Relaxed structures: I-43d Cu15Si4(110) on Fm-3m Cu(100)

2 cells of Cu15Si4(110) on 19 of Cu(100), with [1-1-1] along [01-2]; the film is strained by −2.6% and −4.5% in the plane and +4.3% along its normal. The learned potential PET-MAD placed the film on the substrate, for up to three pairs of terminations. DFT then relaxed up to 6 Å on each side of the interface, with the rest of the substrate held and the rest of the film rigid, and the same atoms of each slab alone.

The interface (253 Cu and 32 Si atoms), relaxed in r2SCAN+rVV10:
285
Lattice="2.5239 7.5718 0 -15.1436 2.5239 0 0 0 38.4" pbc="T T F"
Cu -12.62 2.523 6.607
Cu -10.096 2.523 6.607
Cu -7.572 2.523 6.607
Cu -5.048 2.523 6.607
Cu -2.524 2.523 6.607
Cu 0 2.523 6.607
Cu -12.619 5.047 6.607
Cu -10.096 5.047 6.607
Cu -7.572 5.047 6.607
Cu -5.048 5.047 6.607
Cu -2.524 5.047 6.607
Cu 0 5.047 6.607
Cu -12.619 7.57 6.607
Cu -10.096 7.571 6.607
Cu -7.572 7.571 6.607
Cu -5.048 7.571 6.607
Cu -2.524 7.571 6.607
Cu 0 7.571 6.607
Cu 2.524 7.571 6.607
Cu -6.31 1.261 8.325
Cu -3.787 1.261 8.325
Cu -1.263 1.261 8.325
Cu -13.882 3.784 8.325
Cu -11.358 3.784 8.325
Cu -8.834 3.785 8.325
Cu -6.31 3.784 8.325
Cu -3.787 3.785 8.325
Cu -1.263 3.784 8.325
Cu 1.261 3.785 8.325
Cu -11.358 6.308 8.325
Cu -8.834 6.308 8.325
Cu -6.311 6.308 8.325
Cu -3.787 6.308 8.325
Cu -1.263 6.308 8.325
Cu 1.261 6.308 8.325
Cu -11.358 8.832 8.325
Cu -8.834 8.832 8.325
Cu -6.311 8.832 8.325
Cu 0.001 0.001 10.102
Cu -12.619 2.525 10.102
Cu -10.095 2.525 10.102
Cu -7.571 2.525 10.102
Cu -5.047 2.525 10.102
Cu -2.523 2.525 10.102
Cu 0.001 2.525 10.102
Cu -12.619 5.049 10.102
Cu -10.095 5.049 10.102
Cu -7.571 5.049 10.102
Cu -5.047 5.049 10.102
Cu -2.523 5.049 10.102
Cu 0.001 5.049 10.102
Cu -12.619 7.573 10.102
Cu -10.095 7.573 10.102
Cu -7.571 7.573 10.102
Cu -5.047 7.573 10.102
Cu -2.523 7.573 10.102
Cu 0.001 7.573 10.102
Cu -6.31 1.262 11.856
Cu -3.786 1.262 11.856
Cu -1.262 1.262 11.856
Cu -13.882 3.786 11.856
Cu -11.358 3.786 11.856
Cu -8.834 3.786 11.856
Cu -6.31 3.786 11.856
Cu -3.786 3.786 11.856
Cu -1.262 3.786 11.856
Cu 1.262 3.786 11.856
Cu -11.358 6.31 11.856
Cu -8.834 6.31 11.856
Cu -6.31 6.31 11.856
Cu -3.786 6.31 11.856
Cu -1.262 6.31 11.856
Cu 1.262 6.31 11.856
Cu -11.358 8.834 11.856
Cu -8.834 8.834 11.856
Cu -6.31 8.834 11.856
Cu -7.578 2.517 13.632
Cu -5.044 2.534 13.6
Cu -2.524 2.512 13.603
Cu 0.009 2.518 13.631
Cu -2.525 5.04 13.598
Cu -7.575 5.069 13.631
Cu -5.055 5.062 13.626
Cu 0.007 5.056 13.639
Cu -5.045 7.565 13.638
Cu -2.519 7.578 13.596
Cu 0.004 7.569 13.639
Cu -12.616 10.08 13.637
Cu -12.621 2.508 13.665
Cu -10.088 2.528 13.651
Cu -12.626 5.042 13.663
Cu -10.094 5.073 13.664
Cu -12.611 7.565 13.662
Cu -10.096 7.571 13.678
Cu -7.577 7.57 13.651
Cu -6.242 1.254 15.379
Cu -3.797 1.296 15.385
Cu -1.256 1.274 15.388
Cu -11.349 3.788 15.407
Cu -8.789 3.83 15.411
Cu -6.308 3.779 15.357
Cu -3.79 3.782 15.363
Cu -1.305 3.783 15.361
Cu 1.219 3.784 15.429
Cu -6.317 6.312 15.45
Cu -3.742 6.292 15.378
Cu -1.311 6.326 15.38
Cu 1.275 6.315 15.435
Cu -6.275 8.805 15.414
Cu -13.931 3.736 15.45
Cu -11.368 6.325 15.479
Cu -8.8 6.309 15.508
Cu -11.371 8.836 15.493
Cu -8.809 8.814 15.453
Cu -5.044 4.926 17.05
Cu -0.011 7.665 17.037
Cu -9.998 2.543 17.073
Cu -7.452 2.566 17.101
Cu -12.701 5.004 17.084
Cu -0.185 5.017 17.06
Cu -4.866 7.552 17.083
Cu -0.157 2.418 17.241
Cu -12.548 2.53 17.225
Cu -2.579 2.693 17.155
Cu -10.085 5 17.228
Cu -10.074 7.59 17.222
Cu -5.045 2.41 17.285
Cu -12.712 7.643 17.286
Cu -2.4 7.559 17.316
Cu -7.457 5.085 17.375
Cu -2.65 5.145 17.36
Cu -7.52 7.547 17.36
Cu 2.489 7.53 17.423
Cu 1.05 3.737 18.776
Cu -11.538 6.172 18.753
Cu 0.591 6.313 18.832
Cu -5.99 8.844 18.775
Cu -8.74 3.685 18.869
Cu -13.73 3.819 18.971
Cu -4.136 3.787 19.028
Cu -5.385 6.204 18.974
Cu -8.445 9.258 19.029
Cu -2.656 1.357 19.088
Cu -9.044 6.335 19.084
Cu -10.94 8.863 19.164
Cu -1.26 4.635 19.352
Cu -3.745 7.946 19.407
Cu -6.501 2.782 19.466
Si -0.642 2.375 19.811
Cu -1.51 7.052 19.886
Cu -0.49 0.102 20.147
Cu -7.023 5.025 20.145
Si -7.187 7.387 20.131
Cu -12.866 7.772 20.096
Cu -10.482 4.462 20.21
Si -3.364 5.629 20.265
Si -4.61 1.829 20.495
Si -12.263 2.984 20.616
Si -10.905 6.829 20.81
Cu -2.62 3.252 20.899
Cu -9.127 8.294 21.135
Cu -5.601 8.85 21.147
Cu 0.464 3.893 21.219
Si 0.388 6.18 21.241
Si -8.424 3.569 21.265
Cu -5.321 6.472 21.431
Cu -2.55 0.911 21.46
Cu -14.173 4.032 21.47
Cu -4.843 4.084 21.491
Cu -8.805 5.976 21.561
Cu -11.319 9.108 21.688
Cu -3.021 7.609 21.844
Cu -10.411 2.581 22.023
Cu -11.953 5.09 21.987
Cu -1.687 5.217 21.955
Cu -6.422 2.441 22.282
Cu -12.827 7.414 22.503
Cu -0.913 2.5 22.593
Cu -7.139 7.624 22.609
Cu -7.013 4.827 22.736
Cu 1.733 7.382 22.771
Cu -4.246 1.829 23.024
Cu -10.573 6.826 23.146
Cu -12.678 3.165 23.231
Cu -3.833 5.729 23.221
Cu -9.639 4.529 23.305
Cu -0.849 7.097 23.279
Si -4.851 7.953 23.442
Si -13.781 5.431 23.495
Cu -8.509 2.436 23.585
Cu 0.213 4.985 23.608
Cu -2.802 3.63 23.66
Cu -9.111 8.658 23.714
Si -5.244 3.843 24.022
Si -11.584 8.896 24.098
Si -2.147 1.314 24.201
Si -8.414 6.355 24.192
Cu 0.331 1.089 24.517
Cu -5.979 6.137 24.517
Cu -11.686 4.997 24.636
Cu -2.853 7.521 24.636
Si -10.602 2.908 24.789
Si -1.768 5.432 24.789
Cu -6.491 2.054 24.988
Cu -0.711 3.191 25.003
Cu -12.801 7.102 24.988
Cu -7.021 8.239 25.003
Cu -7.393 4.335 25.206
Cu 1.441 6.859 25.206
Cu -3.899 2.287 25.504
Cu -10.208 7.335 25.504
Cu -12.87 2.596 25.678
Cu -4.037 5.12 25.678
Cu -9.63 4.902 25.896
Cu -0.796 7.426 25.896
Cu -13.642 5.138 26.124
Cu -4.808 7.662 26.124
Cu -8.767 2.551 26.293
Cu 0.067 5.075 26.293
Cu -1.737 1.51 26.594
Cu -8.047 6.558 26.594
Cu -2.22 3.904 26.749
Cu -8.53 8.952 26.749
Cu -5.561 3.47 26.787
Cu -11.871 8.518 26.787
Si -5.224 0.994 26.991
Si -11.534 6.042 26.991
Cu -11.273 3.726 27.148
Cu -2.439 6.25 27.148
Cu -14.719 3.264 27.278
Cu -5.885 5.788 27.278
Si -7.816 4.316 27.55
Si 1.018 6.84 27.55
Si -0.222 3.046 27.741
Si -6.532 8.094 27.741
Cu -7.115 1.975 27.925
Cu -13.424 7.022 27.925
Cu -3.677 2.431 28.098
Cu -9.987 7.479 28.098
Si -12.831 2.254 28.228
Si -3.997 4.778 28.228
Cu -13.169 4.735 28.542
Cu -4.335 7.259 28.542
Cu -9.769 5.135 28.571
Cu -0.935 7.659 28.571
Cu -9.154 2.762 28.847
Cu -0.32 5.286 28.847
Cu -1.203 1.219 29.063
Cu -7.513 6.267 29.063
Cu -6.223 3.898 29.195
Cu -12.533 8.945 29.195
Cu -1.99 3.63 29.289
Cu -8.3 8.678 29.289
Cu -5.339 1.369 29.536
Cu -11.649 6.417 29.536
Cu -11.396 3.535 29.643
Cu -2.562 6.059 29.643
Cu 0.13 3.033 30.292
Cu -13.998 3.305 30.294
Cu -5.165 5.829 30.294
Cu -6.18 8.081 30.292
Cu -4.129 3.635 30.394
Cu -10.438 8.683 30.394
Si -3.063 1.527 30.575
Cu -8.332 4.402 30.581
Si -9.373 6.575 30.575
Cu 0.502 6.926 30.581
Cu -7.292 2.293 30.963
Cu 1.542 4.817 30.963
Si -9.73 2.556 31.225
Si -12.823 5.128 31.22
Si -0.896 5.08 31.225
Si -3.99 7.652 31.22
Cu -0.861 1.19 31.623
Cu -10.529 4.789 31.588
Cu -7.17 6.237 31.623
Cu -1.695 7.313 31.588
Si -6.062 4.162 31.727
Si -12.372 9.209 31.727
Cu -2.142 3.251 31.83
Cu -8.452 8.299 31.83
Cu -5.068 2.01 31.924
Cu -12.115 2.905 31.891
Cu -3.281 5.429 31.891
Cu -11.378 7.058 31.924

The strained slab of I-43d Cu15Si4(110) alone (120 Cu and 32 Si atoms), relaxed in r2SCAN+rVV10:
152
Lattice="2.5239 7.5718 0 -15.1436 2.5239 0 0 0 26.88" pbc="T T F"
Cu 0.692 3.702 6.75
Cu -5.622 8.753 6.753
Cu -8.451 3.763 6.958
Cu 0.387 6.29 6.953
Cu -14.063 3.726 7.08
Cu -5.231 6.253 7.077
Cu -2.602 1.18 7.356
Cu -8.916 6.229 7.359
Cu -4.679 3.892 7.482
Cu -10.984 8.938 7.485
Cu -12.423 5.339 7.687
Cu -3.592 7.865 7.688
Cu -10.05 2.168 7.817
Cu -1.204 4.695 7.824
Cu -6.634 2.629 7.979
Cu -12.942 7.675 7.976
Si -0.717 2.349 8.073
Si -7.03 7.397 8.074
Cu -6.867 5.02 8.345
Cu 1.969 7.542 8.347
Si -12.207 3.063 8.443
Cu -10.291 4.496 8.396
Si -3.369 5.587 8.431
Cu -1.456 7.022 8.392
Si -4.582 1.787 8.716
Si -10.893 6.834 8.718
Cu -2.726 3.233 8.959
Cu -9.037 8.278 8.971
Cu 0.673 3.783 9.363
Cu -5.642 8.833 9.364
Si -8.415 3.573 9.498
Si 0.417 6.096 9.496
Cu -14.146 3.938 9.671
Cu -5.305 6.464 9.664
Cu -2.471 0.949 9.758
Cu -8.781 5.994 9.761
Cu -4.783 4.074 9.917
Cu -11.098 9.122 9.918
Cu -11.916 5.108 10.133
Cu -3.078 7.631 10.134
Cu -10.53 2.593 10.238
Cu -1.703 5.122 10.238
Cu -6.457 2.433 10.555
Cu -12.768 7.481 10.557
Cu -0.882 2.573 10.73
Cu -7.187 7.614 10.731
Cu -7.019 4.844 10.943
Cu 1.81 7.368 10.944
Cu -4.252 1.814 11.227
Cu -10.562 6.862 11.226
Cu -12.658 3.221 11.464
Cu -9.679 4.547 11.466
Cu -3.827 5.746 11.466
Cu -0.842 7.072 11.466
Si -13.741 5.446 11.673
Si -4.906 7.971 11.672
Cu -8.552 2.464 11.792
Cu 0.279 4.986 11.79
Cu -2.812 3.615 11.888
Cu -9.121 8.661 11.887
Si -5.257 3.849 12.268
Si -11.567 8.898 12.269
Si -2.118 1.319 12.355
Si -8.428 6.366 12.355
Cu 0.332 1.099 12.699
Cu -5.978 6.147 12.699
Cu -11.685 5.006 12.817
Cu -2.851 7.53 12.817
Si -10.6 2.917 12.971
Si -1.766 5.441 12.971
Cu -6.489 2.064 13.169
Cu -0.709 3.201 13.184
Cu -12.799 7.112 13.169
Cu -7.019 8.248 13.184
Cu -7.391 4.345 13.388
Cu 1.443 6.869 13.388
Cu -3.897 2.296 13.685
Cu -10.207 7.344 13.685
Cu -12.868 2.605 13.859
Cu -4.035 5.129 13.859
Cu -9.628 4.912 14.078
Cu -0.795 7.436 14.078
Cu -13.64 5.147 14.306
Cu -4.806 7.671 14.306
Cu -8.765 2.561 14.474
Cu 0.069 5.085 14.474
Cu -1.735 1.52 14.775
Cu -8.045 6.568 14.775
Cu -2.219 3.914 14.931
Cu -8.529 8.962 14.931
Cu -5.559 3.48 14.969
Cu -11.869 8.528 14.969
Si -5.222 1.004 15.173
Si -11.532 6.052 15.173
Cu -11.271 3.735 15.33
Cu -2.437 6.259 15.33
Cu -14.717 3.273 15.46
Cu -5.884 5.797 15.46
Si -7.814 4.325 15.731
Si 1.019 6.849 15.731
Si -0.22 3.056 15.923
Si -6.53 8.104 15.923
Cu -7.113 1.984 16.106
Cu -13.423 7.032 16.106
Cu -3.675 2.441 16.279
Cu -9.985 7.489 16.279
Si -12.829 2.263 16.409
Si -3.995 4.787 16.409
Cu -13.167 4.745 16.723
Cu -4.333 7.268 16.723
Cu -9.767 5.145 16.752
Cu -0.933 7.669 16.752
Cu -9.152 2.772 17.028
Cu -0.318 5.296 17.028
Cu -1.201 1.229 17.245
Cu -7.511 6.277 17.245
Cu -6.221 3.907 17.377
Cu -12.531 8.955 17.377
Cu -1.988 3.64 17.471
Cu -8.298 8.688 17.471
Cu -5.338 1.379 17.717
Cu -11.647 6.427 17.717
Cu -11.394 3.544 17.825
Cu -2.56 6.068 17.825
Cu 0.131 3.042 18.473
Cu -13.996 3.315 18.476
Cu -5.163 5.839 18.476
Cu -6.178 8.09 18.473
Cu -4.127 3.645 18.575
Cu -10.437 8.693 18.575
Si -3.061 1.536 18.756
Cu -8.33 4.412 18.763
Si -9.371 6.584 18.756
Cu 0.504 6.936 18.763
Cu -7.29 2.303 19.145
Cu 1.543 4.827 19.145
Si -9.728 2.566 19.407
Si -12.822 5.138 19.402
Si -0.895 5.09 19.407
Si -3.988 7.662 19.402
Cu -0.859 1.199 19.805
Cu -10.527 4.798 19.769
Cu -7.169 6.247 19.805
Cu -1.693 7.322 19.769
Si -6.06 4.171 19.909
Si -12.37 9.219 19.909
Cu -2.14 3.261 20.012
Cu -8.45 8.309 20.012
Cu -5.066 2.019 20.106
Cu -12.113 2.915 20.073
Cu -3.279 5.439 20.073
Cu -11.376 7.067 20.106

The interface (253 Cu and 32 Si atoms), relaxed in r2SCAN+rVV10:
285
Lattice="2.5239 7.5718 0 -15.1436 2.5239 0 0 0 40.32" pbc="T T F"
Cu -12.62 2.523 7.435
Cu -10.096 2.523 7.435
Cu -7.572 2.523 7.435
Cu -5.048 2.523 7.435
Cu -2.524 2.523 7.435
Cu 0 2.523 7.435
Cu -12.619 5.047 7.435
Cu -10.096 5.047 7.435
Cu -7.572 5.047 7.435
Cu -5.048 5.047 7.435
Cu -2.524 5.047 7.435
Cu 0 5.047 7.435
Cu -12.619 7.57 7.435
Cu -10.096 7.571 7.435
Cu -7.572 7.571 7.435
Cu -5.048 7.571 7.435
Cu -2.524 7.571 7.435
Cu 0 7.571 7.435
Cu 2.524 7.571 7.435
Cu -6.31 1.261 9.153
Cu -3.787 1.261 9.153
Cu -1.263 1.261 9.153
Cu -13.882 3.784 9.153
Cu -11.358 3.784 9.153
Cu -8.834 3.785 9.153
Cu -6.31 3.784 9.153
Cu -3.787 3.785 9.153
Cu -1.263 3.784 9.153
Cu 1.261 3.785 9.153
Cu -11.358 6.308 9.153
Cu -8.834 6.308 9.153
Cu -6.311 6.308 9.153
Cu -3.787 6.308 9.153
Cu -1.263 6.308 9.153
Cu 1.261 6.308 9.153
Cu -11.358 8.832 9.153
Cu -8.834 8.832 9.153
Cu -6.311 8.832 9.153
Cu 0.001 0.001 10.931
Cu -12.619 2.525 10.931
Cu -10.095 2.525 10.931
Cu -7.571 2.525 10.931
Cu -5.047 2.525 10.931
Cu -2.523 2.525 10.931
Cu 0.001 2.525 10.931
Cu -12.619 5.049 10.931
Cu -10.095 5.049 10.931
Cu -7.571 5.049 10.931
Cu -5.047 5.049 10.931
Cu -2.523 5.049 10.931
Cu 0.001 5.049 10.931
Cu -12.619 7.573 10.931
Cu -10.095 7.573 10.931
Cu -7.571 7.573 10.931
Cu -5.047 7.573 10.931
Cu -2.523 7.573 10.931
Cu 0.001 7.573 10.931
Cu -6.31 1.262 12.685
Cu -3.786 1.262 12.685
Cu -1.262 1.262 12.685
Cu -13.882 3.786 12.685
Cu -11.358 3.786 12.685
Cu -8.834 3.786 12.685
Cu -6.31 3.786 12.685
Cu -3.786 3.786 12.685
Cu -1.262 3.786 12.685
Cu 1.262 3.786 12.685
Cu -11.358 6.31 12.685
Cu -8.834 6.31 12.685
Cu -6.31 6.31 12.685
Cu -3.786 6.31 12.685
Cu -1.262 6.31 12.685
Cu 1.262 6.31 12.685
Cu -11.358 8.834 12.685
Cu -8.834 8.834 12.685
Cu -6.31 8.834 12.685
Cu -5.076 2.544 14.424
Cu -2.504 2.537 14.435
Cu 0.027 2.506 14.433
Cu 0.03 5.029 14.425
Cu -5.079 5.068 14.427
Cu -2.534 5.051 14.426
Cu -5.072 7.596 14.445
Cu -2.553 7.567 14.442
Cu 0.022 7.571 14.431
Cu -12.614 2.515 14.496
Cu -10.095 2.525 14.511
Cu -7.584 2.545 14.487
Cu -12.608 5.038 14.498
Cu -10.089 5.048 14.514
Cu -7.577 5.069 14.508
Cu -12.607 7.56 14.508
Cu -10.097 7.581 14.513
Cu -7.585 7.585 14.496
Cu -12.597 10.076 14.472
Cu -3.8 1.291 16.098
Cu -3.81 3.827 16.149
Cu -1.246 6.27 16.12
Cu -6.317 1.266 16.223
Cu -1.206 1.282 16.188
Cu -1.211 3.79 16.178
Cu -3.866 6.306 16.201
Cu 1.232 6.302 16.237
Cu 1.2 3.735 16.272
Cu -13.898 3.779 16.299
Cu -11.366 3.768 16.296
Cu -8.788 3.784 16.326
Cu -6.268 3.809 16.271
Cu -11.366 6.321 16.306
Cu -8.82 6.332 16.309
Cu -6.264 6.348 16.289
Cu -8.849 8.848 16.34
Cu -6.287 8.828 16.299
Cu -11.382 8.865 16.337
Cu -2.467 2.589 17.791
Cu -2.563 5.033 17.845
Cu -2.489 7.478 17.793
Cu -0.105 7.661 17.801
Cu -4.887 2.521 17.92
Cu -12.706 5.011 18.012
Cu -10.058 5.052 18.031
Cu -7.41 5.101 18.023
Cu -12.785 7.549 17.974
Cu -0.098 0.111 18.061
Cu -7.452 2.434 18.058
Cu -10.05 2.499 18.082
Cu -0.148 5.013 18.098
Cu -10.142 7.625 18.103
Cu -7.487 7.61 18.073
Cu -12.746 2.557 18.242
Cu -4.991 7.563 18.23
Cu -4.968 5.062 18.267
Cu -0.031 2.582 18.645
Cu -8.626 3.874 19.648
Cu 0.877 6.609 19.635
Cu -5.599 1.04 19.705
Cu -11.479 6.204 19.665
Cu -8.69 6.398 19.734
Cu -2.038 1.451 19.778
Si -11.228 3.725 19.77
Cu -6.029 3.411 19.881
Cu -2.135 3.851 19.901
Si -2.612 6.216 19.864
Cu -11.789 8.605 19.857
Cu -8.808 8.876 19.862
Si 1.235 4.352 20.073
Si -6.492 5.676 20.25
Si 0.032 0.647 20.447
Si -7.798 1.799 20.411
Cu -13.259 4.652 20.478
Cu -4.644 7.124 20.837
Si -3.963 2.437 20.908
Cu -4.255 4.768 20.925
Cu -1.154 7.69 21.003
Cu -6.915 7.853 21.138
Cu -0.688 5.341 21.19
Si -10.214 7.472 21.228
Cu -12.99 2.392 21.301
Cu -10.009 5.112 21.261
Cu -9.816 2.669 21.411
Cu -0.254 2.882 21.381
Cu -7.402 3.936 21.818
Cu 1.645 6.375 21.856
Cu -5.978 1.448 22.033
Cu -12.35 6.495 21.961
Cu -1.865 1.201 22.208
Cu -8.212 6.255 22.325
Cu -2.703 6.353 22.345
Cu -2.514 3.69 22.442
Cu -11.604 3.953 22.478
Cu -8.829 8.694 22.614
Cu -5.893 5.738 22.704
Cu -14.771 3.194 22.869
Cu -5.045 3.463 22.987
Cu -8.18 1.977 23.05
Cu 0.638 4.555 23.08
Cu -11.375 8.462 23.133
Si -0.374 6.794 23.264
Cu -3.959 1.346 23.406
Si -9.228 4.243 23.39
Cu -10.344 6.337 23.498
Cu -13.452 5.011 23.635
Cu -4.572 7.493 23.627
Si -0.739 2.678 23.841
Si -7.01 7.692 23.863
Si -3.888 5.19 24.029
Si -12.716 2.666 24.057
Cu -1.451 4.964 24.301
Cu -10.267 2.414 24.351
Cu -7.098 3.868 24.378
Cu 1.691 6.374 24.426
Si -6.03 1.77 24.563
Si -12.388 6.803 24.626
Cu -1.946 0.889 24.79
Cu -8.249 5.929 24.847
Cu -2.446 7.082 24.784
Cu -11.314 4.526 24.86
Cu -2.859 3.155 24.976
Cu -9.161 8.194 25.037
Cu -14.506 3.637 25.317
Cu -5.672 6.161 25.317
Cu -8.334 1.422 25.491
Cu 0.5 3.946 25.491
Cu -5.094 3.729 25.709
Cu -11.404 8.777 25.709
Cu -9.105 3.965 25.938
Cu -0.272 6.489 25.938
Cu -4.23 1.378 26.106
Cu -10.54 6.426 26.106
Cu -12.345 2.861 26.407
Cu -3.511 5.385 26.407
Cu -1.049 2.284 26.602
Cu -12.844 5.258 26.615
Cu -7.359 7.332 26.602
Cu -4.01 7.782 26.615
Si -7.021 4.889 26.83
Si 1.812 7.412 26.83
Cu -6.768 2.563 26.994
Cu -13.078 7.611 26.994
Cu -10.173 2.076 27.1
Cu -1.339 4.6 27.1
Si -3.268 3.141 27.433
Si -9.578 8.189 27.433
Si -10.84 4.403 27.529
Si -2.006 6.927 27.529
Cu -2.605 0.817 27.874
Cu -8.915 5.865 27.874
Cu -14.37 3.828 27.971
Cu -5.536 6.352 27.971
Si 0.557 3.628 28.097
Si -5.752 8.676 28.097
Cu -8.583 3.538 28.315
Cu -5.306 4.005 28.33
Cu 0.251 6.062 28.315
Cu -11.616 9.053 28.33
Cu -4.78 1.601 28.559
Cu -11.09 6.649 28.559
Cu -11.762 2.637 28.847
Cu -2.928 5.161 28.847
Cu -1.549 2.707 29.037
Cu -7.859 7.755 29.037
Cu -12.625 4.964 29.203
Cu -3.791 7.488 29.203
Cu -0.82 0.144 29.508
Cu -7.13 5.192 29.508
Cu -6.928 2.349 29.631
Cu -13.238 7.397 29.631
Cu -10.318 4.463 29.839
Cu -1.485 6.987 29.839
Cu -3.743 3.262 30.033
Cu -10.053 8.31 30.033
Cu -9.473 2.167 30.108
Cu -0.639 4.691 30.108
Si -13.628 2.99 30.266
Si -4.794 5.514 30.266
Cu 0.437 2.544 30.386
Cu -5.873 7.592 30.386
Cu -2.716 1.191 30.812
Cu -9.026 6.239 30.812
Si -5.095 1.438 31.027
Si -11.405 6.486 31.027
Cu -5.856 3.731 31.334
Si -8.27 3.925 31.296
Si 0.564 6.449 31.296
Cu -12.166 8.779 31.334
Cu -11.54 2.566 31.47
Cu -2.706 5.09 31.47
Si -1.534 3.006 31.698
Si -7.844 8.054 31.698
Cu -12.676 4.697 31.771
Cu -3.842 7.221 31.771
Cu -0.621 0.773 31.915
Cu -6.931 5.821 31.915
Cu -7.194 1.901 32.08
Cu -13.504 6.949 32.08
Cu -10.319 4.665 32.268
Cu -1.485 7.189 32.268
Cu -3.776 2.949 32.419
Cu -10.086 7.997 32.419
Cu -9.455 2.39 32.695
Cu -0.621 4.914 32.695
Cu -13.575 2.763 32.817
Cu -4.742 5.287 32.817
Cu 0.4 2.617 33.016
Cu -5.91 7.665 33.016

The strained slab of I-43d Cu15Si4(110) alone (120 Cu and 32 Si atoms), relaxed in r2SCAN+rVV10:
152
Lattice="2.5239 7.5718 0 -15.1436 2.5239 0 0 0 26.88" pbc="T T F"
Cu -5.355 1.012 6.737
Cu -11.66 6.061 6.736
Cu -8.283 4.088 6.762
Cu 0.554 6.613 6.761
Cu -2.197 1.492 6.885
Cu -8.509 6.539 6.885
Si -11.309 3.731 6.962
Si -2.478 6.254 6.965
Cu -5.931 3.359 7.118
Cu -2.286 3.921 7.068
Cu -12.239 8.407 7.118
Cu -8.598 8.969 7.066
Si -0.165 0.603 7.445
Si -7.671 1.852 7.44
Si 1.164 4.377 7.436
Si -6.476 5.65 7.446
Cu -13.414 4.637 7.606
Cu -4.58 7.162 7.62
Si -3.956 2.482 8.045
Si -10.265 7.53 8.047
Cu -13.108 2.341 8.086
Cu -4.275 4.863 8.087
Cu -9.989 5.181 8.283
Cu -1.155 7.705 8.282
Cu -9.643 2.786 8.398
Cu -0.414 2.859 8.386
Cu -0.806 5.311 8.396
Cu -6.729 7.906 8.384
Cu -7.368 3.974 9.035
Cu 1.467 6.498 9.035
Cu -5.951 1.36 9.117
Cu -12.263 6.406 9.115
Cu -1.883 1.26 9.414
Cu -8.194 6.307 9.415
Cu -11.62 3.839 9.473
Cu -2.783 6.362 9.474
Cu -2.57 3.707 9.619
Cu -8.881 8.755 9.619
Cu -14.713 3.267 9.833
Cu -5.88 5.79 9.834
Cu -8.159 1.984 10.116
Cu -5.102 3.471 10.076
Cu 0.675 4.509 10.116
Cu -11.412 8.519 10.075
Si -9.251 4.289 10.463
Si -0.416 6.814 10.462
Cu -3.976 1.393 10.563
Cu -10.288 6.439 10.563
Cu -13.416 5.002 10.78
Cu -4.582 7.525 10.779
Si -0.721 2.681 10.956
Si -7.032 7.729 10.956
Si -12.739 2.668 11.153
Si -3.905 5.192 11.153
Cu -10.265 2.428 11.415
Cu -1.431 4.953 11.414
Cu -7.139 3.845 11.549
Cu 1.696 6.37 11.549
Si -6.044 1.784 11.688
Si -12.354 6.833 11.688
Cu -1.942 0.9 11.939
Cu -11.285 4.555 11.894
Cu -8.252 5.947 11.94
Cu -2.451 7.079 11.894
Cu -2.848 3.173 12.12
Cu -9.158 8.22 12.119
Cu -14.509 3.652 12.415
Cu -5.675 6.176 12.415
Cu -8.337 1.437 12.589
Cu 0.497 3.961 12.589
Cu -5.097 3.744 12.807
Cu -11.407 8.792 12.807
Cu -9.108 3.979 13.035
Cu -0.275 6.503 13.035
Cu -4.233 1.393 13.203
Cu -10.543 6.441 13.203
Cu -12.348 2.876 13.505
Cu -3.514 5.4 13.505
Cu -1.052 2.299 13.699
Cu -12.847 5.273 13.713
Cu -7.362 7.346 13.699
Cu -4.013 7.797 13.713
Si -7.024 4.903 13.927
Si 1.809 7.427 13.927
Cu -6.771 2.578 14.091
Cu -13.081 7.626 14.091
Cu -10.176 2.091 14.197
Cu -1.342 4.615 14.197
Si -3.271 3.156 14.53
Si -9.581 8.204 14.53
Si -10.843 4.418 14.626
Si -2.009 6.942 14.626
Cu -2.608 0.832 14.971
Cu -8.918 5.88 14.971
Cu -14.373 3.843 15.068
Cu -5.539 6.367 15.068
Si 0.554 3.643 15.195
Si -5.755 8.691 15.195
Cu -8.585 3.553 15.412
Cu -5.309 4.019 15.428
Cu 0.248 6.077 15.412
Cu -11.619 9.067 15.428
Cu -4.783 1.616 15.656
Cu -11.093 6.664 15.656
Cu -11.765 2.652 15.944
Cu -2.931 5.176 15.944
Cu -1.552 2.722 16.134
Cu -7.862 7.769 16.134
Cu -12.628 4.979 16.301
Cu -3.794 7.503 16.301
Cu -0.823 0.158 16.605
Cu -7.133 5.206 16.605
Cu -6.931 2.364 16.728
Cu -13.241 7.412 16.728
Cu -10.321 4.477 16.936
Cu -1.488 7.001 16.936
Cu -3.746 3.277 17.131
Cu -10.056 8.325 17.131
Cu -9.476 2.182 17.205
Cu -0.642 4.705 17.205
Si -13.631 3.004 17.364
Si -4.797 5.528 17.364
Cu 0.434 2.559 17.483
Cu -5.876 7.607 17.483
Cu -2.719 1.205 17.91
Cu -9.029 6.253 17.91
Si -5.098 1.453 18.124
Si -11.408 6.501 18.124
Cu -5.859 3.746 18.432
Si -8.273 3.94 18.393
Si 0.561 6.464 18.393
Cu -12.169 8.794 18.432
Cu -11.543 2.581 18.567
Cu -2.709 5.104 18.567
Si -1.537 3.021 18.796
Si -7.847 8.069 18.796
Cu -12.679 4.712 18.869
Cu -3.845 7.235 18.869
Cu -0.625 0.788 19.012
Cu -6.934 5.836 19.012
Cu -7.197 1.916 19.177
Cu -13.507 6.964 19.177
Cu -10.322 4.68 19.366
Cu -1.488 7.204 19.366
Cu -3.779 2.964 19.516
Cu -10.089 8.011 19.516
Cu -9.458 2.405 19.792
Cu -0.624 4.928 19.792
Cu -13.578 2.778 19.914
Cu -4.745 5.301 19.914
Cu 0.397 2.631 20.113
Cu -5.913 7.679 20.113
